Relaxed structures from a DFT study of Sn on Y's site in Y2O3 (Ia-3)

They can include metastable forms and reference structures, such as a clean host or a free molecule. Learned potentials proposed many of the starting structures, and made any amorphous part.

A periodic cell (O96SnY63, charge -1), relaxed in r2SCAN:
160
Lattice="0 -10.6089 -10.6089 10.6089 0 10.6089 -10.6089 -10.6089 0" pbc="T T T"
O -1.676 -11.885 -9.438
O -4.154 -14.307 -9.33
O -6.583 -17.065 -9.002
Y -7.965 -18.573 -7.96
Y -4.958 -15.917 -7.954
Y -0.361 -10.593 -7.966
Y -2.645 -13.265 -7.948
O -6.577 -14.756 -6.915
O -4.033 -11.768 -6.906
O 1.265 -9.446 -6.903
O -6.476 -19.542 -6.581
O -4.139 -17.518 -6.572
O -1.163 -12.208 -6.569
O -9.008 -17.186 -6.463
O -3.698 -14.645 -6.455
O -1.63 -9.314 -6.45
Y -5.302 -13.264 -5.649
Y -0.005 -7.955 -5.645
Y -2.638 -16.259 -5.304
Y -7.955 -15.573 -5.308
Y -2.655 -10.949 -5.3
Y 2.661 -10.248 -5.288
Y -5.308 -18.554 -4.954
Y -0.016 -13.27 -4.944
O -3.693 -19.944 -4.155
O -6.915 -17.179 -4.136
O -1.632 -14.639 -4.115
O 1.598 -11.874 -4.142
O -3.701 -9.329 -4.14
O -1.15 -17.525 -4.03
O -6.455 -14.313 -4.037
O -4.152 -12.215 -4.026
O 1.146 -8.979 -4.009
O -1.164 -6.908 -4.024
O -4.023 -17.067 -3.69
O -9.333 -14.765 -3.705
O -1.295 -11.755 -3.674
O 4.029 -9.42 -3.673
O 1.276 -14.743 -3.629
Y -2.649 -18.569 -2.656
Y -7.951 -13.263 -2.66
Y 2.655 -13.253 -2.659
Y 5.649 -10.608 -2.666
Y -5.649 -15.908 -2.645
Y -0.35 -15.91 -2.641
Y -2.664 -13.257 -2.637
Y -4.962 -10.609 -2.649
Y 0.34 -10.605 -2.65
Y -2.657 -7.952 -2.648
Y 2.647 -7.942 -2.64
Y -0.346 -5.298 -2.647
O -1.274 -20.068 -1.611
O 1.267 -17.08 -1.604
O -4.039 -14.75 -1.594
O -6.569 -11.782 -1.626
O 4.035 -11.76 -1.607
O -1.281 -9.445 -1.603
O 1.271 -6.448 -1.597
O -1.168 -14.303 -1.265
O -9.45 -12.245 -1.336
O 1.158 -12.211 -1.272
O -4.149 -8.997 -1.269
O 6.458 -8.995 -1.281
O 4.14 -6.9 -1.265
O -1.163 -3.691 -1.275
O -1.615 -17.195 -1.153
O -6.915 -14.636 -1.158
O 3.697 -14.635 -1.151
O 6.909 -11.876 -1.166
O 1.606 -9.331 -1.152
O -1.612 -6.574 -1.155
O -3.708 -11.88 -1.144
Y -0.001 -18.58 -0.345
Y -5.325 -13.255 -0.321
Y 5.308 -13.259 -0.346
Y -0.001 -7.954 -0.343
Y 2.649 -16.26 -0.003
Y -2.659 -15.57 0.005
Y 2.655 -10.954 -0.003
Y -7.954 -10.929 -0.016
Y -2.658 -10.263 0.007
Y 7.945 -10.259 0.003
Y 2.646 -5.626 0.021
Y -2.653 -4.952 0.004
Y 0.004 -13.264 0.341
Y 5.299 -7.95 0.344
Y 0.002 -2.613 0.337
Y -5.309 -7.956 0.353
O -1.599 -11.886 1.149
O 1.611 -14.641 1.158
O -6.908 -9.323 1.163
O 3.704 -9.342 1.151
O -3.695 -6.578 1.163
O 6.899 -6.57 1.164
O 1.585 -4.004 1.171
O 1.151 -17.52 1.269
O -4.146 -14.303 1.278
O -6.476 -12.194 1.301
O 4.146 -12.22 1.273
O -1.159 -9 1.275
O 9.42 -8.978 1.275
O 1.173 -6.931 1.265
O 1.122 -0.948 1.37
O -1.267 -14.763 1.6
O 1.28 -11.773 1.606
O -4.03 -9.446 1.614
O 6.57 -9.441 1.61
O 4.026 -6.463 1.611
O -1.286 -4.142 1.604
Y 0.345 -15.917 2.65
Y 2.655 -13.264 2.65
Y -0.342 -10.616 2.647
Y 2.653 -7.966 2.647
Y 0.32 -5.321 2.649
Y -2.644 -13.267 2.651
Y -5.641 -10.611 2.691
Y 4.964 -10.613 2.65
Y -2.657 -7.965 2.658
Y 7.942 -7.945 2.657
Y 5.626 -5.284 2.659
Sn 2.571 -2.571 2.733
O -3.969 -11.769 3.669
O 1.279 -9.473 3.687
O -1.282 -6.493 3.693
O 9.33 -6.457 3.699
O 4.004 -4.133 3.719
O 1.163 -14.308 4.025
O -1.136 -12.227 4.025
O 4.155 -9.01 4.028
O 6.448 -6.902 4.034
O 3.699 -11.889 4.141
O -1.602 -9.346 4.141
O 1.636 -6.641 4.145
O 6.931 -4.04 4.132
O 0.946 -3.936 4.183
O 3.934 -1.123 4.357
Y 0.008 -7.968 4.953
Y 5.321 -2.656 4.985
Y -2.642 -10.961 5.297
Y 2.657 -10.267 5.298
Y 7.953 -5.648 5.305
Y 2.613 -4.968 5.302
Y 0.006 -13.266 5.647
Y 5.298 -7.951 5.651
O 1.618 -11.888 6.441
O 3.69 -6.58 6.467
O 9 -4.03 6.464
O 1.163 -9.007 6.568
O 4.141 -3.701 6.59
O 6.493 -1.612 6.587
O -1.263 -11.772 6.906
O 4.029 -9.45 6.914
O 6.574 -6.46 6.917
Y 0.352 -10.617 7.946
Y 2.647 -7.952 7.949
Y 4.951 -5.301 7.957
Y 7.965 -2.647 7.962
O 6.578 -4.141 8.999
O 4.141 -6.915 9.336
O 1.612 -9.327 9.42
